Relaxed crystal structures

CaAgCuCl4 (P4/mmm), relaxed in r2SCAN:
{"group": "P4/mmm", "cell": {"a": 6.709, "c": 7.291}, "sites": [["Ag", "1a", 0, 0, 0], ["Ag", "1c", 0.5, 0.5, 0], ["Ca", "2e", 0, 0.5, 0.5], ["Cu", "2g", 0, 0, 0.3344], ["Cl", "8r", 0.2481, 0.2481, 0.2667]]}

CaAgCuCl4 (Pnma), relaxed in r2SCAN:
{"group": "Pnma", "cell": {"a": 13.539, "b": 7.781, "c": 6.408}, "sites": [["Ag", "4a", 0, 0, 0], ["Ca", "4c", 0.2637, 0.25, 1.0113], ["Cu", "4c", 0.089, 0.25, 0.4289], ["Cl", "4c", 0.0919, 0.25, 0.7799], ["Cl", "4c", 0.4338, 0.25, 0.2333], ["Cl", "8d", 0.1692, 0.0146, 0.2661]]}

CaAgCuCl4 (P4122), relaxed in r2SCAN:
{"group": "P4_122", "cell": {"a": 7.749, "c": 10.881}, "sites": [["Ca", "4a", 0, 0.2743, 0], ["Ag", "4b", 0.5, 0.2809, 0], ["Cu", "4c", 0.2347, 0.2347, 0.375], ["Cl", "8d", -0.0127, 0.7554, 0.2491], ["Cl", "8d", 0.4789, 0.2458, 0.2508]]}

CaAgCuCl4 (Pnma), relaxed in r2SCAN:
{"group": "Pnma", "cell": {"a": 13.849, "b": 7.423, "c": 6.67}, "sites": [["Ag", "4c", 0.0522, 0.75, 0.0642], ["Ca", "4c", 0.2568, 0.25, -0.0073], ["Cu", "4c", 0.0841, 0.25, 0.4071], ["Cl", "4c", 0.1034, 0.25, 0.7434], ["Cl", "4c", 0.4255, 0.25, 0.1932], ["Cl", "8d", 0.1633, 0.008, 0.2418]]}

CaAgCuCl4 (P42/mnm), relaxed in r2SCAN:
{"group": "P4_2/mnm", "cell": {"a": 11.054, "c": 5.465}, "sites": [["Ca", "4f", 0.1319, 0.1319, 0], ["Ag", "4f", 0.3735, 0.3735, 0], ["Cu", "4d", 0, 0.5, 0.25], ["Cl", "4g", 0.1166, -0.1166, 0], ["Cl", "4g", 0.3742, -0.3742, 0], ["Cl", "8i", 0.3799, 0.1243, 0]]}

CaAgCuCl4 (P21/c), relaxed in r2SCAN:
{"group": "P2_1/c", "cell": {"a": 7.855, "b": 6.39, "c": 13.626, "beta": 89.51}, "sites": [["Ca", "4e", 0.1231, 1.0211, 0.1331], ["Ag", "4e", 0.6364, 1.0092, 0.1468], ["Cu", "4e", 0.6438, 0.4118, 0.9522], ["Cl", "4e", 0.8643, 0.2337, 0.0343], ["Cl", "4e", 0.3848, 0.2418, 0.0402], ["Cl", "4e", 0.1159, 0.2581, 0.2949], ["Cl", "4e", 0.6245, 0.2605, 0.305]]}

CaAgCuCl4 (Cm), relaxed in r2SCAN:
{"group": "Cm", "cell": {"a": 13.961, "b": 3.983, "c": 6.256, "beta": 106.51}, "sites": [["Ag", "2a", 0, 0, 0], ["Ca", "2a", 0.2582, 0, 0.7818], ["Cu", "2a", 0.5672, 0, 0.3527], ["Cl", "2a", 0.1585, 0, 0.3238], ["Cl", "2a", 0.3995, 0, 0.1897], ["Cl", "2a", 0.6187, 0, 0.7734], ["Cl", "2a", 0.86, 0, 0.6494]]}

CaAgCuCl4 (C2/m), relaxed in r2SCAN:
{"group": "C2/m", "cell": {"a": 13.504, "b": 7.724, "c": 6.412, "beta": 88.75}, "sites": [["Ca", "2c", 0, 0, 0.5], ["Ca", "2b", 0, 0.5, 0], ["Ag", "4e", 0.25, 0.25, 0], ["Cu", "4i", 0.3291, 0, 0.4126], ["Cl", "4i", 0.3337, 0, 0.7668], ["Cl", "4i", 0.1729, 0, 0.267], ["Cl", "8j", 0.4158, 0.2399, 0.2639]]}

CaAgCuCl4 (Pm), relaxed in r2SCAN:
{"group": "Pm", "cell": {"a": 40.656, "b": 4.027, "c": 6.38, "beta": 91.1}, "sites": [["Ca", "1a", 0, 0, 0], ["Ca", "1b", 0.0803, 0.5, 0.5123], ["Ca", "1a", 0.1607, 0, 0.0216], ["Ca", "1b", 0.2411, 0.5, 0.5311], ["Ca", "1a", 0.3215, 0, 0.042], ["Ca", "1b", 0.4021, 0.5, 0.548], ["Cl", "1b", 0.9694, 0.5, 0.2214], ["Cl", "1b", 0.029, 0.5, 0.786], ["Cl", "1a", 0.0513, 0, 0.2889], ["Cl", "1a", 0.1087, 0, 0.7385], ["Cl", "1b", 0.1323, 0.5, 0.2413], ["Cl", "1b", 0.189, 0.5, 0.8014], ["Cl", "1a", 0.2127, 0, 0.3046], ["Cl", "1a", 0.2699, 0, 0.7557], ["Cl", "1b", 0.2925, 0.5, 0.2578], ["Cl", "1b", 0.3516, 0.5, 0.832], ["Cl", "1a", 0.3717, 0, 0.3368], ["Cl", "1a", 0.4332, 0, 0.783], ["Cl", "1b", 0.4515, 0.5, 0.2732], ["Cl", "1b", 0.511, 0.5, 0.7839], ["Cl", "1a", 0.5269, 0, 0.3115], ["Cl", "1a", 0.6023, 0, 0.7286], ["Cl", "1b", 0.6244, 0.5, 0.1907], ["Cl", "1b", 0.6813, 0.5, 0.708], ["Cl", "1a", 0.6992, 0, 0.2346], ["Cl", "1a", 0.7722, 0, 0.6423], ["Cl", "1b", 0.7973, 0.5, 0.1034], ["Cl", "1b", 0.8502, 0.5, 0.6103], ["Cl", "1a", 0.8753, 0, 0.1534], ["Cl", "1a", 0.9475, 0, 0.7364], ["Cu", "1b", 0.4602, 0.5, 0.9263], ["Cu", "1b", 0.502, 0.5, 0.4291], ["Ag", "1a", 0.5485, 0, 0.9291], ["Ag", "1a", 0.5893, 0, 0.3138], ["Cu", "1b", 0.6281, 0.5, 0.8225], ["Cu", "1b", 0.6753, 0.5, 0.3519], ["Ag", "1a", 0.7188, 0, 0.847], ["Ag", "1a", 0.7618, 0, 0.2232], ["Cu", "1b", 0.7974, 0.5, 0.7345], ["Cu", "1b", 0.85, 0.5, 0.2436], ["Ag", "1a", 0.8857, 0, 0.7386], ["Ag", "1a", 0.9287, 0, 0.3594]]}

CaAgCuCl4 (Pnma), relaxed in r2SCAN:
{"group": "Pnma", "cell": {"a": 13.275, "b": 8.105, "c": 6.25}, "sites": [["Ca", "4a", 0, 0, 0], ["Ag", "4c", 0.2683, 0.25, 0.974], ["Cu", "4c", 0.0948, 0.25, 0.3909], ["Cl", "4c", 0.0826, 0.25, 0.7586], ["Cl", "4c", 0.4274, 0.25, 0.2496], ["Cl", "8d", 0.1678, 0.0158, 0.2495]]}

NaCaCuCl4 (Pnma), relaxed in r2SCAN:
{"group": "Pnma", "cell": {"a": 13.672, "b": 8.098, "c": 6.238}, "sites": [["Ca", "4a", 0, 0, 0], ["Na", "4c", 0.2656, 0.25, 0.9858], ["Cu", "4c", 0.0912, 0.25, 0.3925], ["Cl", "4c", 0.0833, 0.25, 0.7613], ["Cl", "4c", 0.4289, 0.25, 0.2495], ["Cl", "8d", 0.1632, 0.0172, 0.2469]]}

NaCaCuCl4 (Pnma), relaxed in r2SCAN:
{"group": "Pnma", "cell": {"a": 13.644, "b": 7.847, "c": 6.342}, "sites": [["Na", "4a", 0, 0, 0], ["Ca", "4c", 0.2657, 0.25, 1.0038], ["Cu", "4c", 0.0882, 0.25, 0.4209], ["Cl", "4c", 0.0951, 0.25, 0.7764], ["Cl", "4c", 0.4328, 0.25, 0.2311], ["Cl", "8d", 0.1683, 0.016, 0.2574]]}

CaAgCuCl4 (Pnma), relaxed in r2SCAN:
{"group": "Pnma", "cell": {"a": 12.591, "b": 4.092, "c": 13.566}, "sites": [["Ag", "4c", 0.0954, 0.25, 0.5682], ["Ca", "4c", 0.1338, 0.25, 0.1985], ["Cu", "4c", 0.1539, 0.25, 0.9029], ["Cl", "4c", -0.021, 0.25, 0.8851], ["Cl", "4c", 0.2307, 0.25, 0.7508], ["Cl", "4c", 0.259, 0.25, 0.0304], ["Cl", "4c", 0.0284, 0.25, 0.3719]]}

CaAgCuCl4 (P21), relaxed in r2SCAN:
{"group": "P2_1", "cell": {"a": 6.335, "b": 13.56, "c": 7.846, "beta": 91.29}, "sites": [["Ca", "2a", 0.7454, 0, 0.7401], ["Ag", "2a", 0.7501, 0.0042, 0.2566], ["Ca", "2a", 0.7463, 0.2668, 0.0022], ["Ag", "2a", 0.7581, 0.7355, 0.4931], ["Cu", "2a", 0.1558, 0.097, 0.0031], ["Cu", "2a", 0.3371, 0.9152, 0.4913], ["Cl", "2a", 0.5143, 0.0918, -0.0083], ["Cl", "2a", 0.9807, 0.9094, 0.501], ["Cl", "2a", 0.9901, 0.433, 0.0022], ["Cl", "2a", 0.5202, 0.5737, 0.5032], ["Cl", "2a", -0.012, 0.1681, 0.7646], ["Cl", "2a", 0.0025, 0.1694, 0.2344], ["Cl", "2a", 0.4918, 0.8373, 0.7378], ["Cl", "2a", 0.4962, 0.8373, 0.2616]]}

NaCaCuCl4 (P4122), relaxed in r2SCAN:
{"group": "P4_122", "cell": {"a": 7.761, "c": 10.948}, "sites": [["Ca", "4a", 0, 0.2673, 0], ["Na", "4b", 0.5, 0.2689, 0], ["Cu", "4c", 0.2438, 0.2438, 0.375], ["Cl", "8d", -0.0086, 0.7547, 0.2499], ["Cl", "8d", 0.488, 0.2456, 0.2512]]}

CaAgCuCl4 (Imma), relaxed in r2SCAN:
{"group": "Imma", "cell": {"a": 7.484, "b": 8.029, "c": 10.862}, "sites": [["Ca", "4a", 0, 0, 0], ["Ag", "4d", 0.25, 0.25, 0.75], ["Cu", "4e", 0, 0.25, 0.3548], ["Cl", "8h", 0, 0.0017, 0.251], ["Cl", "8i", 0.2508, 0.25, 0.0064]]}

CaAgCuCl4 (P21/c), relaxed in r2SCAN:
{"group": "P2_1/c", "cell": {"a": 13.99, "b": 6.591, "c": 7.44, "beta": 94.09}, "sites": [["Ag", "4e", 0.1079, 0.0849, 0.3556], ["Ca", "4e", 0.3777, 0.5022, 0.6413], ["Cu", "4e", 0.1625, 0.6979, 0.4296], ["Cl", "4e", 0.0756, 0.6624, 0.163], ["Cl", "4e", 0.1942, 0.1311, 0.0582], ["Cl", "4e", 0.3131, 0.6605, 0.951], ["Cl", "4e", 0.4414, 0.1654, 0.833]]}
